Relaxed structures from a DFT study of Sn on Si's site at the C core of the basal 90° Shockley partial in SiC (P63mc)

They can include metastable forms and reference structures, such as a clean host or a free molecule. Learned potentials proposed many of the starting structures, and made any amorphous part.

The defect in the dipole's cell (C448Si447Sn), relaxed in r2SCAN:
896
Lattice="19.5527 -20.1928 -1.5565 17.7566 20.1928 1.5522 0 0 12.3107" pbc="T T T"
C 8.891 -5.507 -0.064
C 17.571 -17.965 -0.014
Si 19.36 -17.342 -0.01
C 19.451 -15.449 -0.01
Si 15.937 -14.795 -0.011
Si 21.239 -14.822 -0.011
C 15.969 -12.905 -0.011
C 21.282 -12.919 -0.012
Si 14.205 -12.276 -0.012
Si 19.51 -12.287 -0.011
Si 24.846 -12.293 -0.022
C 14.204 -10.403 -0.013
C 19.52 -10.395 -0.011
C 24.861 -10.386 -0.014
Si 12.429 -9.792 -0.014
Si 17.742 -9.765 -0.011
Si 28.434 -9.753 -0.016
Si 23.08 -9.749 -0.012
C 12.413 -7.919 -0.019
C 17.721 -7.873 -0.011
C 23.074 -7.84 -0.009
C 28.442 -7.825 -0.009
Si 8.884 -7.356 -0.035
Si 14.172 -7.285 -0.013
Si 19.49 -7.24 -0.01
Si 24.857 -7.194 -0.009
Si 30.235 -7.202 -0.017
C 14.133 -5.409 -0.01
C 19.437 -5.35 -0.008
C 24.829 -5.282 -0.003
C 30.26 -5.285 -0.021
Si 10.647 -4.894 -0.021
Si 5.409 -4.814 -0.021
Si 15.877 -4.75 -0.008
Si 21.202 -4.705 -0.009
Si 32.081 -4.688 -0.011
Si 26.618 -4.615 0.031
C 10.659 -3.064 -0.013
C 5.491 -2.926 -0.018
C 15.779 -2.86 -0.001
C 21.087 -2.81 -0.012
C 32.162 -2.782 -0.016
Si 13.996 -2.259 0
Si 3.789 -2.24 0.012
Si 19.268 -2.198 -0.006
Si 24.642 -2.114 0.012
Si 30.374 -2.106 -0.029
C 13.798 -0.371 0.023
C 19.059 -0.313 -0.004
C 36.005 -0.304 -0.007
C 26.563 -2.681 0.092
C 4.051 -0.346 0.073
Si 5.93 0.243 0.125
Si 12.01 0.223 0.061
Si 27.168 0.538 0.371
Si 9.432 0.167 1.162
C 9.079 2.034 1.236
C 8.075 -3.026 1.36
Si 25.078 0.535 1.404
C 20.217 -17.981 1.534
Si 22.021 -17.362 1.537
C 22.115 -15.465 1.53
C 16.803 -15.432 1.527
Si 18.581 -14.808 1.528
Si 23.916 -14.846 1.524
C 13.325 -12.883 1.528
C 18.622 -12.912 1.527
C 23.953 -12.931 1.522
Si 16.855 -12.281 1.527
Si 22.177 -12.292 1.526
C 11.549 -10.412 1.526
C 16.859 -10.398 1.527
C 22.189 -10.391 1.527
C 27.54 -10.398 1.523
Si 9.773 -9.809 1.523
Si 15.084 -9.778 1.527
Si 20.407 -9.76 1.528
Si 25.759 -9.746 1.525
C 9.766 -7.945 1.51
C 15.064 -7.895 1.525
C 20.391 -7.86 1.529
C 25.761 -7.825 1.53
Si 11.531 -7.328 1.525
Si 16.825 -7.257 1.528
Si 22.166 -7.222 1.529
Si 27.549 -7.182 1.535
C 6.258 -5.457 1.516
C 11.511 -5.468 1.528
C 16.774 -5.372 1.531
C 22.118 -5.328 1.531
C 27.557 -5.264 1.547
Si 8.031 -4.877 1.456
Si 13.245 -4.792 1.528
Si 18.528 -4.726 1.531
Si 23.892 -4.673 1.533
Si 29.384 -4.653 1.533
C 2.884 -2.876 1.539
C 13.175 -2.902 1.539
C 18.415 -2.833 1.533
C 23.776 -2.779 1.536
C 29.454 -2.757 1.533
Si 6.375 -2.357 1.526
Si 11.405 -2.32 1.521
Si 16.614 -2.218 1.54
Si 21.939 -2.174 1.532
Si 33.115 -2.173 1.527
C 1.334 -0.32 1.55
C 21.694 -0.292 1.53
C 33.357 -0.28 1.501
Si 19.896 0.328 1.54
Si 35.157 0.336 1.524
Si 29.924 0.395 1.524
C 3.311 2.193 1.537
C 14.39 2.176 1.548
C 19.728 2.221 1.541
Si 10.797 2.749 1.481
Si 5.124 2.793 1.53
Si 16.16 2.821 1.545
Si 21.471 2.865 1.539
Si 31.854 2.894 1.544
C 5.245 4.7 1.538
C 10.688 4.659 1.531
C 16.071 4.712 1.542
C 21.397 4.75 1.545
C 31.919 4.78 1.543
Si 12.473 5.316 1.538
Si 7.047 5.357 1.498
Si 17.841 5.356 1.542
Si 28.425 5.458 1.548
C 12.446 7.229 1.539
C 7.068 7.266 1.514
C 17.8 7.251 1.543
C 23.119 7.283 1.547
C 28.425 7.322 1.543
Si 10.661 7.869 1.535
Si 16.015 7.871 1.542
Si 21.342 7.887 1.544
Si 26.65 7.915 1.548
C 10.66 9.783 1.539
C 16.008 9.765 1.544
C 21.329 9.765 1.542
C 26.644 9.775 1.538
Si 14.23 10.403 1.543
Si 19.558 10.396 1.543
Si 24.867 10.382 1.54
C 24.866 12.249 1.535
C 14.251 12.31 1.546
C 19.572 12.286 1.544
Si 16.04 12.93 1.546
Si 21.347 12.897 1.542
C 16.095 14.824 1.549
C 21.389 14.779 1.543
Si 17.891 15.449 1.549
Si 27.66 -2.091 1.608
C 11.171 -0.434 1.58
C 16.397 -0.332 1.557
Si 3.137 0.298 1.566
Si 14.577 0.282 1.581
C 30.08 2.288 1.558
C 24.91 2.387 1.551
Si 26.661 2.992 1.602
C 26.664 4.847 1.573
Si 23.147 5.404 1.551
C 18.002 17.345 1.554
Si 16.253 17.994 1.552
C 28.154 -0.238 1.738
C 6.744 -0.517 1.766
C 8.287 -0.514 2.466
Si 8.814 -2.357 2.904
Sn 7.917 2.711 2.912
Si 8.883 -7.342 3.044
C 8.88 -5.482 3.018
Si 10.62 -4.835 3.048
Si 24.683 -2.118 3.044
C 24.41 -0.236 3.001
C 30.817 -0.248 3.015
Si 22.555 0.361 3.049
C 7.956 4.838 3.036
C 17.567 -17.965 3.067
Si 19.356 -17.341 3.071
C 19.448 -15.448 3.068
Si 15.947 -14.782 3.067
Si 21.237 -14.821 3.067
C 15.976 -12.897 3.067
C 21.28 -12.919 3.065
Si 14.208 -12.278 3.068
Si 19.509 -12.287 3.066
Si 24.849 -12.296 3.062
C 14.207 -10.406 3.066
C 19.519 -10.395 3.067
C 24.863 -10.387 3.065
Si 12.432 -9.797 3.064
Si 17.741 -9.767 3.067
Si 28.434 -9.752 3.066
Si 23.081 -9.75 3.066
C 12.419 -7.93 3.058
C 17.72 -7.874 3.067
C 23.075 -7.84 3.068
C 28.442 -7.824 3.074
Si 14.174 -7.286 3.062
Si 19.489 -7.241 3.068
Si 24.858 -7.195 3.069
Si 30.235 -7.202 3.076
C 14.135 -5.41 3.063
C 19.435 -5.352 3.07
C 24.831 -5.286 3.069
C 30.262 -5.286 3.084
Si 5.409 -4.819 3.064
Si 15.876 -4.748 3.07
Si 21.199 -4.706 3.07
Si 32.088 -4.695 3.075
Si 26.621 -4.618 3.076
C 5.493 -2.94 3.073
C 10.58 -2.94 3.054
C 15.774 -2.855 3.076
C 21.081 -2.815 3.07
C 32.181 -2.801 3.079
C 26.571 -2.686 3.079
Si 3.774 -2.26 3.082
Si 13.983 -2.251 3.083
Si 19.265 -2.199 3.073
Si 30.412 -2.11 3.07
C 3.944 -0.371 3.113
C 13.703 -0.369 3.138
C 19.049 -0.315 3.072
C 35.994 -0.303 3.075
Si 0.495 0.319 3.094
Si 17.25 0.311 3.085
Si 32.56 0.361 3.052
C 5.865 2.077 3.076
C 11.665 2.114 3.082
C 17.075 2.204 3.081
C 22.355 2.247 3.081
C 32.706 2.255 3.077
C 27.525 2.377 3.148
Si 13.458 2.78 3.088
Si 18.828 2.844 3.078
Si 24.071 2.93 3.101
Si 34.48 2.871 3.077
Si 29.275 2.999 3.093
C 13.38 4.681 3.08
C 18.743 4.73 3.08
C 24.031 4.801 3.1
C 29.299 4.851 3.083
Si 9.776 5.324 3.068
Si 15.16 5.335 3.081
Si 20.502 5.374 3.082
Si 25.782 5.445 3.107
Si 31.069 5.436 3.082
C 9.773 7.241 3.075
C 15.124 7.239 3.081
C 20.464 7.262 3.082
C 25.769 7.311 3.091
Si 7.978 7.876 3.07
Si 13.335 7.862 3.081
Si 18.684 7.878 3.081
Si 23.994 7.903 3.085
Si 29.31 7.918 3.082
C 13.332 9.769 3.083
C 18.672 9.765 3.082
C 23.983 9.769 3.08
Si 11.555 10.425 3.081
Si 16.899 10.399 3.082
Si 22.211 10.39 3.081
C 11.569 12.348 3.085
C 16.918 12.297 3.084
C 22.217 12.27 3.08
Si 18.699 12.917 3.084
Si 23.991 12.867 3.073
Si 13.367 12.953 3.084
C 18.752 14.806 3.087
C 13.411 14.853 3.085
Si 20.537 15.424 3.083
Si 15.221 15.467 3.087
C 15.326 17.366 3.089
Si 18.907 17.976 3.094
Si 5.724 0.209 3.153
Si 11.822 0.212 3.182
Si 27.874 0.565 3.443
Si 8.357 0.185 4.325
C 8.06 -3.011 4.494
Si 29.968 0.541 4.473
C 20.213 -17.978 4.613
Si 22.014 -17.358 4.62
C 22.113 -15.462 4.606
C 16.801 -15.434 4.606
Si 18.58 -14.809 4.608
Si 23.914 -14.845 4.599
C 13.322 -12.89 4.607
C 18.621 -12.912 4.606
C 23.95 -12.933 4.599
Si 16.855 -12.281 4.607
Si 22.175 -12.292 4.604
C 11.55 -10.412 4.603
C 16.859 -10.398 4.607
C 22.189 -10.391 4.605
C 27.54 -10.398 4.603
Si 9.773 -9.81 4.598
Si 15.084 -9.776 4.605
Si 20.408 -9.759 4.606
Si 25.76 -9.747 4.604
C 9.766 -7.947 4.583
C 15.063 -7.892 4.604
C 20.393 -7.859 4.607
C 25.76 -7.824 4.608
Si 11.53 -7.327 4.588
Si 16.824 -7.257 4.606
Si 22.169 -7.22 4.607
Si 27.544 -7.174 4.614
C 6.258 -5.464 4.597
C 11.51 -5.463 4.58
C 16.773 -5.372 4.608
C 22.125 -5.323 4.608
C 27.534 -5.24 4.626
Si 8.022 -4.872 4.554
Si 13.251 -4.802 4.602
Si 18.527 -4.726 4.609
Si 23.903 -4.666 4.607
Si 29.339 -4.602 4.609
C 2.886 -2.872 4.624
C 13.186 -2.922 4.612
C 18.413 -2.834 4.612
C 23.81 -2.764 4.599
C 29.336 -2.629 4.605
Si 11.42 -2.372 4.627
Si 6.378 -2.305 4.61
Si 16.614 -2.218 4.616
Si 21.951 -2.172 4.602
Si 33.126 -2.174 4.609
C 1.348 -0.32 4.644
C 16.409 -0.332 4.622
C 21.695 -0.292 4.579
C 33.357 -0.282 4.607
Si 14.599 0.285 4.639
Si 19.894 0.328 4.601
Si 35.154 0.337 4.618
Si 25.118 0.388 4.6
C 8.879 2.011 4.634
C 3.327 2.188 4.649
C 14.403 2.179 4.622
C 19.723 2.22 4.616
C 24.958 2.285 4.632
C 30.138 2.391 4.622
Si 10.705 2.674 4.618
Si 5.147 2.78 4.647
Si 16.166 2.824 4.619
Si 21.464 2.866 4.616
Si 31.888 2.937 4.618
C 10.656 4.621 4.61
C 5.252 4.691 4.617
C 16.075 4.714 4.619
C 21.394 4.751 4.62
C 26.662 4.833 4.649
C 31.939 4.809 4.619
Si 7.055 5.341 4.605
Si 12.455 5.296 4.617
Si 17.843 5.357 4.619
Si 23.141 5.417 4.627
Si 28.425 5.447 4.631
C 12.438 7.218 4.619
C 7.072 7.256 4.618
C 17.801 7.252 4.62
C 23.115 7.29 4.624
C 28.425 7.315 4.623
Si 10.659 7.869 4.618
Si 16.015 7.871 4.62
Si 21.34 7.89 4.621
Si 26.651 7.913 4.626
C 10.66 9.784 4.622
C 16.008 9.766 4.621
C 21.327 9.767 4.62
C 26.643 9.773 4.616
Si 14.23 10.406 4.621
Si 19.557 10.396 4.621
Si 24.869 10.384 4.617
C 14.251 12.313 4.623
C 19.571 12.286 4.622
C 24.868 12.254 4.611
Si 16.04 12.93 4.623
Si 21.346 12.897 4.62
C 16.094 14.825 4.626
C 21.388 14.778 4.621
Si 17.89 15.449 4.626
C 18 17.348 4.633
Si 16.25 17.994 4.63
Si 27.379 -2.062 4.674
C 6.594 -0.406 4.688
Si 3.162 0.294 4.671
Si 26.668 2.973 4.675
C 11.028 -0.545 4.841
C 26.893 -0.231 4.799
C 9.489 -0.591 5.533
Si 8.981 -2.407 5.975
C 17.57 -17.965 6.144
Si 19.359 -17.341 6.15
C 19.45 -15.448 6.147
Si 15.936 -14.795 6.144
Si 21.239 -14.821 6.146
C 15.969 -12.905 6.144
C 21.281 -12.919 6.144
Si 14.205 -12.276 6.144
Si 19.51 -12.286 6.144
Si 24.852 -12.306 6.137
C 14.204 -10.403 6.143
C 19.52 -10.395 6.144
C 24.865 -10.394 6.142
Si 12.429 -9.792 6.141
Si 17.742 -9.765 6.144
Si 23.083 -9.753 6.144
Si 28.435 -9.754 6.142
C 12.412 -7.919 6.136
C 17.721 -7.873 6.145
C 23.076 -7.842 6.146
C 28.443 -7.826 6.148
Si 8.884 -7.357 6.119
Si 14.172 -7.285 6.143
Si 19.49 -7.24 6.146
Si 24.858 -7.195 6.147
Si 30.235 -7.202 6.139
C 8.891 -5.508 6.091
C 14.132 -5.408 6.146
C 19.437 -5.35 6.147
C 30.26 -5.285 6.135
Si 10.649 -4.897 6.136
Si 5.408 -4.815 6.134
Si 15.876 -4.75 6.148
Si 21.202 -4.705 6.146
Si 32.081 -4.688 6.144
C 10.661 -3.07 6.147
C 5.489 -2.929 6.137
C 21.087 -2.81 6.144
C 32.162 -2.782 6.139
Si 19.268 -2.198 6.149
Si 30.374 -2.106 6.127
C 24.234 -0.26 6.103
C 30.639 -0.215 6.08
Si 22.49 0.351 6.129
Si 32.493 0.371 6.125
Si 7.962 2.717 6.117
C 7.958 4.649 6.126
Si 9.761 5.287 6.144
C 24.829 -5.283 6.152
Si 26.618 -4.615 6.187
C 15.777 -2.859 6.155
C 26.563 -2.682 6.247
Si 13.992 -2.257 6.157
Si 3.788 -2.241 6.166
Si 24.642 -2.114 6.167
C 13.79 -0.369 6.182
C 4.05 -0.347 6.226
C 19.059 -0.312 6.151
C 36.005 -0.304 6.151
Si 11.997 0.225 6.228
Si 0.49 0.322 6.17
Si 17.245 0.31 6.164
C 6.093 2.14 6.182
C 11.711 2.12 6.151
C 17.072 2.203 6.161
C 22.347 2.246 6.151
C 32.694 2.257 6.156
C 27.513 2.354 6.227
Si 13.478 2.794 6.157
Si 18.828 2.841 6.158
Si 24.066 2.934 6.154
Si 29.266 2.947 6.176
Si 34.475 2.868 6.159
C 13.387 4.688 6.156
C 18.743 4.729 6.159
C 24.028 4.803 6.158
C 29.292 4.82 6.169
Si 15.164 5.339 6.156
Si 20.502 5.373 6.16
Si 25.782 5.442 6.181
Si 31.062 5.425 6.16
C 9.759 7.218 6.151
C 15.126 7.241 6.158
C 20.464 7.262 6.16
C 25.769 7.309 6.167
Si 7.978 7.879 6.153
Si 13.337 7.861 6.156
Si 18.684 7.878 6.16
Si 23.994 7.903 6.163
Si 29.31 7.919 6.159
C 13.335 9.767 6.159
C 18.672 9.765 6.16
C 23.984 9.769 6.157
Si 11.557 10.42 6.161
Si 16.899 10.399 6.16
Si 22.211 10.389 6.158
C 11.575 12.337 6.164
C 16.918 12.297 6.162
C 22.217 12.269 6.158
Si 18.699 12.917 6.162
Si 23.991 12.864 6.152
Si 13.37 12.95 6.165
C 13.417 14.849 6.168
C 18.752 14.807 6.164
Si 20.537 15.426 6.165
Si 15.224 15.466 6.166
C 15.333 17.364 6.17
Si 18.908 17.977 6.176
Si 5.928 0.241 6.278
Si 27.168 0.538 6.526
Si 9.41 0.195 7.363
C 8.071 -3.037 7.518
Si 8.03 -4.884 7.612
Si 25.078 0.535 7.559
C 8.972 2.093 7.586
C 20.225 -17.979 7.689
Si 22.034 -17.361 7.692
C 22.116 -15.464 7.685
C 16.802 -15.432 7.683
Si 18.58 -14.807 7.683
Si 23.917 -14.849 7.678
C 13.325 -12.883 7.683
C 18.621 -12.911 7.682
C 23.952 -12.936 7.677
Si 16.855 -12.281 7.682
Si 22.176 -12.293 7.681
C 11.549 -10.412 7.681
C 16.859 -10.398 7.682
C 22.19 -10.392 7.682
C 27.541 -10.404 7.678
Si 9.773 -9.81 7.678
Si 15.084 -9.777 7.682
Si 20.408 -9.761 7.683
Si 25.761 -9.751 7.681
C 9.765 -7.946 7.666
C 15.064 -7.895 7.68
C 20.391 -7.861 7.684
C 25.762 -7.828 7.685
Si 11.531 -7.33 7.681
Si 16.825 -7.257 7.683
Si 22.167 -7.224 7.685
Si 27.549 -7.183 7.69
C 6.256 -5.46 7.671
C 11.512 -5.471 7.685
C 16.774 -5.372 7.686
C 22.119 -5.329 7.686
C 27.556 -5.264 7.702
Si 13.244 -4.791 7.684
Si 18.528 -4.726 7.686
Si 23.892 -4.674 7.689
Si 29.384 -4.653 7.688
C 2.887 -2.872 7.697
C 13.171 -2.9 7.696
C 18.415 -2.833 7.688
C 23.776 -2.78 7.691
C 29.453 -2.757 7.689
Si 6.373 -2.362 7.681
Si 11.4 -2.317 7.681
Si 16.614 -2.218 7.695
Si 21.939 -2.174 7.687
Si 33.115 -2.173 7.683
C 11.161 -0.426 7.749
C 1.341 -0.317 7.707
C 16.398 -0.332 7.712
C 21.694 -0.292 7.685
C 33.357 -0.28 7.657
Si 3.149 0.302 7.724
Si 14.578 0.283 7.736
Si 19.896 0.329 7.694
Si 35.156 0.337 7.681
Si 29.924 0.395 7.68
C 3.346 2.195 7.707
C 14.394 2.177 7.705
C 19.729 2.221 7.695
C 30.08 2.289 7.714
C 24.91 2.387 7.706
Si 5.177 2.797 7.7
Si 10.759 2.755 7.673
Si 16.162 2.822 7.7
Si 21.471 2.866 7.694
Si 31.854 2.894 7.699
C 5.246 4.7 7.692
C 10.69 4.66 7.686
C 16.072 4.713 7.697
C 21.398 4.75 7.7
C 26.664 4.847 7.729
C 31.918 4.78 7.698
Si 7.056 5.311 7.665
Si 12.472 5.316 7.694
Si 17.841 5.356 7.697
Si 23.148 5.404 7.706
Si 28.425 5.458 7.703
C 7.077 7.234 7.684
C 12.445 7.228 7.696
C 17.8 7.251 7.698
C 23.119 7.283 7.702
C 28.425 7.322 7.698
Si 10.656 7.857 7.693
Si 16.015 7.87 7.698
Si 21.342 7.887 7.699
Si 26.65 7.915 7.703
C 10.659 9.776 7.698
C 16.008 9.765 7.699
C 21.329 9.765 7.697
C 26.644 9.775 7.693
Si 14.231 10.403 7.699
Si 19.558 10.396 7.698
Si 24.867 10.381 7.695
C 24.866 12.249 7.69
C 14.252 12.31 7.702
C 19.572 12.286 7.7
Si 16.04 12.93 7.702
Si 21.347 12.897 7.697
C 16.095 14.824 7.705
C 21.389 14.778 7.699
Si 17.89 15.449 7.705
C 18.001 17.345 7.712
Si 16.253 17.994 7.708
Si 27.66 -2.091 7.763
Si 26.661 2.992 7.757
C 6.744 -0.527 7.913
C 28.154 -0.238 7.893
C 8.277 -0.536 8.626
Si 8.809 -2.366 9.06
Si 7.944 2.717 9.118
C 17.566 -17.964 9.22
Si 19.355 -17.34 9.222
C 19.448 -15.447 9.222
Si 15.947 -14.782 9.223
Si 21.236 -14.82 9.221
C 15.976 -12.897 9.223
C 21.279 -12.918 9.22
Si 14.207 -12.278 9.223
Si 19.508 -12.286 9.222
Si 24.854 -12.309 9.214
C 14.207 -10.406 9.222
C 19.519 -10.395 9.222
C 24.867 -10.396 9.22
Si 12.432 -9.798 9.219
Si 17.741 -9.767 9.222
Si 23.084 -9.754 9.221
Si 28.435 -9.753 9.218
C 12.419 -7.93 9.214
C 17.72 -7.874 9.222
C 23.076 -7.843 9.223
C 28.443 -7.825 9.229
Si 8.883 -7.345 9.2
Si 14.174 -7.286 9.218
Si 19.489 -7.241 9.223
Si 24.858 -7.196 9.223
Si 30.235 -7.202 9.23
C 8.88 -5.486 9.174
C 14.136 -5.41 9.218
C 19.436 -5.352 9.225
C 24.832 -5.286 9.224
C 30.262 -5.286 9.239
Si 5.409 -4.82 9.22
Si 10.619 -4.837 9.204
Si 15.876 -4.748 9.225
Si 21.2 -4.707 9.225
Si 32.087 -4.695 9.23
Si 26.621 -4.618 9.231
C 5.495 -2.942 9.228
C 10.577 -2.943 9.21
C 15.775 -2.855 9.232
C 21.082 -2.815 9.225
C 32.181 -2.801 9.234
C 26.571 -2.686 9.234
Si 13.985 -2.25 9.239
Si 3.784 -2.249 9.236
Si 19.266 -2.199 9.228
Si 24.683 -2.118 9.199
Si 30.411 -2.11 9.225
C 19.05 -0.315 9.227
C 35.997 -0.302 9.231
C 24.41 -0.236 9.156
C 30.817 -0.248 9.17
Si 0.5 0.321 9.249
Si 17.253 0.311 9.239
Si 22.555 0.361 9.204
Si 32.559 0.361 9.208
C 6.065 2.131 9.222
C 11.674 2.117 9.238
C 17.08 2.204 9.234
C 22.355 2.247 9.236
C 32.704 2.255 9.232
Si 13.463 2.781 9.242
Si 18.831 2.844 9.232
Si 34.477 2.871 9.232
Si 29.274 2.999 9.248
C 7.954 4.642 9.182
C 13.382 4.681 9.235
C 18.744 4.731 9.235
C 29.298 4.851 9.238
Si 9.761 5.279 9.22
Si 15.161 5.336 9.237
Si 20.503 5.374 9.237
Si 31.068 5.436 9.237
C 9.759 7.21 9.231
C 15.124 7.239 9.237
C 20.464 7.263 9.237
C 25.77 7.311 9.246
Si 7.979 7.866 9.225
Si 13.335 7.861 9.237
Si 18.685 7.879 9.237
Si 23.994 7.903 9.241
Si 29.31 7.917 9.237
C 13.333 9.768 9.238
C 18.673 9.765 9.237
C 23.983 9.769 9.235
Si 11.555 10.422 9.237
Si 16.899 10.4 9.238
Si 22.211 10.389 9.236
C 11.569 12.346 9.241
C 16.919 12.298 9.24
C 22.217 12.269 9.236
Si 18.7 12.917 9.239
Si 23.99 12.865 9.229
Si 13.367 12.953 9.24
C 18.753 14.807 9.242
C 13.411 14.853 9.241
Si 20.538 15.426 9.24
Si 15.221 15.467 9.243
C 15.326 17.366 9.245
C 3.971 -0.35 9.266
C 13.708 -0.368 9.293
Si 5.766 0.238 9.302
Si 11.831 0.215 9.34
C 27.525 2.377 9.304
Si 24.071 2.93 9.256
C 24.031 4.801 9.256
Si 25.782 5.445 9.262
Si 18.91 17.978 9.251
Si 27.874 0.565 9.599
Si 8.344 0.205 10.44
C 8.055 -3.017 10.647
Si 29.967 0.541 10.628
C 8.801 2.074 10.627
C 9.766 -7.948 10.739
Si 11.53 -7.327 10.744
C 11.51 -5.463 10.736
Si 8.02 -4.875 10.709
C 21.695 -0.292 10.734
Si 10.696 2.681 10.747
Si 7.064 5.296 10.744
C 20.213 -17.978 10.757
Si 22.013 -17.358 10.757
C 22.113 -15.463 10.758
C 16.801 -15.434 10.761
Si 18.58 -14.809 10.762
Si 23.914 -14.846 10.752
C 13.322 -12.89 10.762
C 18.621 -12.912 10.761
C 23.949 -12.934 10.752
Si 16.855 -12.281 10.762
Si 22.175 -12.292 10.757
C 11.55 -10.412 10.758
C 16.859 -10.398 10.762
C 22.189 -10.391 10.76
C 27.541 -10.398 10.752
Si 9.773 -9.811 10.754
Si 15.084 -9.776 10.76
Si 20.408 -9.759 10.761
Si 25.76 -9.747 10.758
C 15.063 -7.893 10.759
C 20.393 -7.859 10.762
C 25.761 -7.824 10.763
Si 16.824 -7.257 10.761
Si 22.169 -7.22 10.762
Si 27.544 -7.174 10.768
C 6.256 -5.466 10.752
C 16.774 -5.372 10.763
C 22.125 -5.323 10.763
C 27.534 -5.24 10.781
Si 13.251 -4.802 10.757
Si 18.528 -4.726 10.764
Si 23.903 -4.666 10.762
Si 29.339 -4.602 10.765
C 2.89 -2.866 10.777
C 13.188 -2.923 10.766
C 18.415 -2.834 10.767
C 23.81 -2.764 10.754
C 29.336 -2.629 10.761
Si 11.422 -2.372 10.777
Si 6.377 -2.302 10.764
Si 16.616 -2.218 10.77
Si 21.951 -2.172 10.757
Si 33.126 -2.174 10.764
Si 27.379 -2.062 10.829
C 6.596 -0.405 10.846
C 1.356 -0.317 10.797
C 16.413 -0.333 10.777
C 33.357 -0.282 10.762
Si 3.176 0.298 10.823
Si 14.607 0.285 10.792
Si 19.895 0.328 10.756
Si 35.154 0.337 10.772
Si 25.118 0.388 10.755
C 3.361 2.189 10.79
C 14.416 2.179 10.771
C 19.723 2.22 10.771
C 24.957 2.285 10.788
C 30.138 2.391 10.777
Si 5.198 2.783 10.783
Si 16.173 2.825 10.772
Si 21.464 2.865 10.772
Si 31.887 2.937 10.773
Si 26.668 2.973 10.831
C 10.658 4.618 10.766
C 5.254 4.689 10.772
C 16.077 4.715 10.774
C 21.395 4.751 10.776
C 26.662 4.833 10.804
C 31.938 4.809 10.774
Si 12.457 5.295 10.771
Si 17.844 5.357 10.774
Si 23.141 5.417 10.782
Si 28.425 5.447 10.787
C 7.08 7.226 10.759
C 12.437 7.216 10.773
C 17.802 7.252 10.775
C 23.115 7.29 10.779
C 28.425 7.315 10.779
Si 10.654 7.857 10.77
Si 16.016 7.871 10.775
Si 21.34 7.89 10.777
Si 26.651 7.913 10.782
C 10.659 9.776 10.774
C 16.008 9.766 10.776
C 21.327 9.766 10.775
C 26.643 9.773 10.771
Si 14.231 10.406 10.776
Si 19.557 10.396 10.776
Si 24.868 10.383 10.772
C 14.252 12.313 10.778
C 19.571 12.286 10.777
C 24.867 12.253 10.767
Si 16.041 12.931 10.779
Si 21.346 12.897 10.775
C 16.095 14.825 10.781
C 21.388 14.778 10.777
Si 17.891 15.451 10.782
C 18.002 17.349 10.788
Si 16.251 17.995 10.785
C 11.038 -0.543 10.983
C 26.893 -0.231 10.954
C 9.494 -0.578 11.643
Si 8.979 -2.399 12.114
C 30.639 -0.215 12.235
Si 7.968 2.715 12.195
C 24.233 -0.26 12.259
Si 0.491 0.322 12.321
Si 17.246 0.31 12.32
Si 22.49 0.351 12.284
Si 32.493 0.371 12.28
C 6.098 2.141 12.343
C 11.732 2.118 12.276
C 17.074 2.203 12.317
C 22.347 2.246 12.307
C 32.694 2.257 12.311
Si 13.49 2.794 12.298
Si 18.829 2.841 12.313
Si 24.066 2.934 12.31
Si 29.266 2.947 12.331
Si 34.475 2.868 12.313
C 7.96 4.645 12.285
C 13.389 4.689 12.309
C 18.743 4.729 12.314
C 24.028 4.803 12.314
C 29.292 4.82 12.324
Si 9.762 5.286 12.3
Si 15.165 5.34 12.311
Si 20.503 5.373 12.316
Si 25.782 5.442 12.336
Si 31.062 5.425 12.315
C 9.758 7.217 12.309
C 15.127 7.242 12.312
C 20.464 7.262 12.316
C 25.769 7.309 12.322
Si 7.978 7.879 12.297
Si 13.337 7.861 12.31
Si 18.684 7.878 12.315
Si 23.994 7.902 12.318
Si 29.31 7.919 12.315
C 13.335 9.767 12.313
C 18.673 9.765 12.315
C 23.983 9.769 12.312
Si 11.557 10.42 12.312
Si 16.899 10.399 12.316
Si 22.211 10.389 12.314
C 11.575 12.337 12.317
C 16.919 12.298 12.317
C 22.217 12.268 12.313
Si 18.7 12.918 12.317
Si 23.991 12.863 12.308
Si 13.37 12.95 12.319
C 13.417 14.849 12.323
C 18.753 14.809 12.319
Si 20.539 15.429 12.318
Si 15.224 15.466 12.321
C 15.333 17.364 12.324
Si 18.912 17.979 12.33
C 27.513 2.354 12.382
